Relaxed structures from a DFT study of the aqueous equilibrium [Co(H2O)6]²⁺ + C3H3NS ⇌ [Co(C3H3NS)(H2O)5]²⁺ + H2O; ligand, in any protonation state: thiazole

They can include metastable forms and fragments. Learned potentials proposed many of the starting structures.

A dissolved species (3 C, 1 Co, 13 H, 1 N, 5 O and 1 S atoms, charge +2, quartet), relaxed in B3LYP-D4 in a continuum of water:
24
pbc="F F F"
Co -0.075 -0.621 0.335
C 0.601 2.685 -2.36
C 0.047 1.529 -1.887
N 0.535 1.123 -0.663
C 1.448 1.951 -0.2
S 1.762 3.273 -1.234
H 0.389 3.21 -3.291
H -0.716 0.935 -2.388
H 1.965 1.819 0.751
O -2.107 -0.169 -0.182
O 0.056 -1.808 -1.419
O -0.707 -2.401 1.348
O -0.195 0.49 2.162
O 1.903 -1.179 0.869
H 2.369 -0.557 1.451
H -0.602 -2.392 2.313
H -0.8 1.25 2.159
H -2.77 -0.783 0.174
H -0.553 -1.561 -2.134
H 1.996 -2.049 1.289
H -1.627 -2.669 1.192
H -0.435 -0.03 2.946
H -2.419 0.718 0.061
H -0.063 -2.763 -1.292

A dissolved species (3 C, 1 Co, 13 H, 1 N, 5 O and 1 S atoms, charge +2, quartet), relaxed in B3LYP-D4 in a continuum of water:
24
pbc="F F F"
Co -0.492 0.346 -0.432
C 1.973 -1.636 2.509
C 0.874 -1.385 1.736
N 1.015 -0.32 0.872
C 2.202 0.241 0.977
S 3.212 -0.501 2.136
H 2.113 -2.411 3.26
H -0.061 -1.943 1.756
H 2.526 1.099 0.386
O -2.002 0.188 1.052
O -2.055 0.99 -1.749
O -0.255 2.427 -0.038
O 0.984 0.621 -1.957
O -0.855 -1.689 -0.992
H 0.648 0.976 -2.795
H 0.6 2.701 0.33
H -1.784 1.603 -2.451
H -1.579 -1.832 -1.623
H -2.892 0.445 0.762
H -2.546 0.284 -2.2
H -0.095 -2.172 -1.354
H -2.104 -0.685 1.466
H -0.926 2.817 0.544
H 1.502 -0.165 -2.196

A dissolved species with 12 outer waters (3 C, 1 Co, 37 H, 1 N, 17 O and 1 S atoms, charge +2, quartet), relaxed in B3LYP-D4 in a continuum of water:
60
pbc="F F F"
Co 0.445 0.586 -0.322
C -0.601 4.35 -2.22
C -0.443 3.002 -2.062
N 0.112 2.627 -0.858
C 0.382 3.667 -0.102
S -0.028 5.166 -0.817
H -1.011 4.892 -3.071
H -0.717 2.239 -2.789
H 0.824 3.605 0.891
O -1.605 0.332 -0.713
O 0.767 -0.101 -2.336
O 0.701 -1.475 0.279
O 0.224 1.098 1.764
O 2.54 0.923 -0.196
H 2.759 1.439 0.616
H 0.607 -1.603 1.249
H -0.674 1.45 1.992
H -2.08 -0.49 -0.446
H 0.03 -0.658 -2.692
H 3.035 0.072 -0.114
H 0.149 -2.165 -0.17
H 0.352 0.299 2.329
H -2.216 1.077 -0.527
H 1.561 -0.653 -2.403
O -0.827 -3.271 -1.028
H -0.923 -2.872 -1.928
H -0.546 -4.189 -1.157
O -3.826 -1.299 -2.554
H -4.094 -0.37 -2.629
H -3.7 -1.447 -1.592
O -2.321 1.818 2.3
H -2.738 2.165 1.476
H -2.573 2.423 3.013
O 2.692 2.294 2.191
H 3.17 1.813 2.883
H 1.766 1.965 2.243
O -3.295 2.459 -0.175
H -3.044 3.271 -0.643
H -4.245 2.35 -0.341
O 4.947 -3.179 -1.487
H 4.886 -2.91 -2.418
H 4.693 -4.116 -1.489
O 3.541 -1.303 2.92
H 3.635 -1.421 1.943
H 3.931 -0.436 3.109
O 3.454 -1.598 0.201
H 3.95 -2.186 -0.416
H 2.498 -1.81 0.11
O -1.219 -1.743 -3.25
H -1.16 -2.064 -4.163
H -2.174 -1.523 -3.095
O 0.839 -1.25 3.003
H 0.492 -1.703 3.786
H 1.831 -1.273 3.078
O -2.988 -1.917 0.064
H -2.863 -1.66 1.011
H -2.283 -2.565 -0.149
O -2.519 -0.96 2.597
H -2.502 0.021 2.512
H -1.599 -1.197 2.792
